Relaxed crystal structures

Ba8Zn9Al2Si35 (R3), relaxed in r2SCAN:
{"group": "R3", "cell": {"a": 14.841, "c": 18.211}, "sites": [["Ba", "3a", 0, 0, 0], ["Ba", "3a", 0, 0, 0.5025], ["Ba", "9b", -0.0028, 0.2555, 0.2532], ["Ba", "9b", 0.0007, 0.7516, 0.7548], ["Zn", "9b", 0.0003, 0.7496, 0.2521], ["Zn", "9b", -0.0001, 0.2498, 0.753], ["Zn", "9b", 0.2484, 0.1262, 0.9416], ["Al", "3a", 0, 0, 0.3167], ["Al", "3a", 0, 0, 0.6886], ["Si", "3a", 0, 0, 0.1815], ["Si", "3a", 0, 0, 0.8238], ["Si", "9b", 0.7546, 0.8761, 0.0644], ["Si", "9b", 0.246, 0.1251, 0.4405], ["Si", "9b", 0.7577, 0.8777, 0.5622], ["Si", "9b", 0.8607, 0.025, 0.142], ["Si", "9b", 0.1386, 0.9732, 0.8635], ["Si", "9b", 0.9378, 0.1796, 0.0678], ["Si", "9b", 0.0667, 0.8218, 0.9405], ["Si", "9b", 0.8567, 0.8307, 0.6403], ["Si", "9b", 0.1444, 0.1707, 0.3632], ["Si", "9b", 0.0612, 0.2402, 0.4397], ["Si", "9b", 0.9376, 0.7583, 0.5638]]}

V4ZnSi7 (C2/c), relaxed in r2SCAN:
{"group": "C2/c", "cell": {"a": 9.191, "b": 15.912, "c": 4.778, "beta": 119.09}, "sites": [["V", "4e", 0, 0.8107, 0.25], ["V", "4e", 0, 0.3151, 0.25], ["V", "8f", 0.2553, 0.0609, 0.2484], ["Zn", "4e", 0, 0.1451, 0.25], ["Si", "4e", 0, 0.6428, 0.25], ["Si", "4e", 0, 0.9781, 0.25], ["Si", "4e", 0, 0.482, 0.25], ["Si", "8f", 0.2512, 0.3931, 0.2544], ["Si", "8f", 0.248, 0.23, 0.2511]]}

Ti2Cr2ZnSi7 (C2/c), relaxed in r2SCAN:
{"group": "C2/c", "cell": {"a": 9.294, "b": 16.084, "c": 4.828, "beta": 118.95}, "sites": [["Ti", "4e", 0, 0.8104, 0.25], ["Ti", "4e", 0, 0.3143, 0.25], ["Cr", "8f", 0.258, 0.0595, 0.2509], ["Zn", "4e", 0, 0.1396, 0.25], ["Si", "4e", 0, 0.6413, 0.25], ["Si", "4e", 0, 0.9771, 0.25], ["Si", "4e", 0, 0.4825, 0.25], ["Si", "8f", 0.2499, 0.3966, 0.2511], ["Si", "8f", 0.2475, 0.2289, 0.2522]]}

Ti3CuSi3 (Cmcm), relaxed in r2SCAN:
{"group": "Cmcm", "cell": {"a": 3.634, "b": 9.192, "c": 12.046}, "sites": [["Ti", "8f", 0, 0.7066, 0.1012], ["Ti", "4c", 0, 0.9821, 0.25], ["Cu", "4a", 0, 0, 0], ["Si", "8f", 0, 0.4155, 0.0981], ["Si", "4c", 0, 0.256, 0.25]]}

ScTiNiSi2 (Pmmn), relaxed in r2SCAN:
{"group": "Pmmn", "origin": 2, "cell": {"a": 3.646, "b": 5.088, "c": 8.035}, "sites": [["Sc", "2b", 0.25, 0.75, 0.954], ["Ti", "2b", 0.25, 0.75, 0.5442], ["Ni", "2a", 0.25, 0.25, 0.7255], ["Si", "4e", 0.25, 0.4866, 0.2605]]}

ScTiNiSi2 (C2/m), relaxed in r2SCAN:
{"group": "C2/m", "cell": {"a": 9.378, "b": 3.916, "c": 9.219, "beta": 118.48}, "sites": [["Sc", "4i", -0.0041, 0, 0.3211], ["Ti", "4i", 0.1781, 0, 0.0968], ["Ni", "4i", 0.2815, 0, 0.6487], ["Si", "4i", 0.3498, 0, 0.4295], ["Si", "4i", 0.4725, 0, 0.1138]]}

ScTiNiSi2 (C2/m), relaxed in r2SCAN:
{"group": "C2/m", "cell": {"a": 9.771, "b": 3.78, "c": 9.12, "beta": 117.59}, "sites": [["Ti", "4i", -0.0029, 0, 0.3272], ["Sc", "4i", 0.1885, 0, 0.1052], ["Ni", "4i", 0.2772, 0, 0.6318], ["Si", "4i", 0.3637, 0, 0.4357], ["Si", "4i", 0.4845, 0, 0.1281]]}
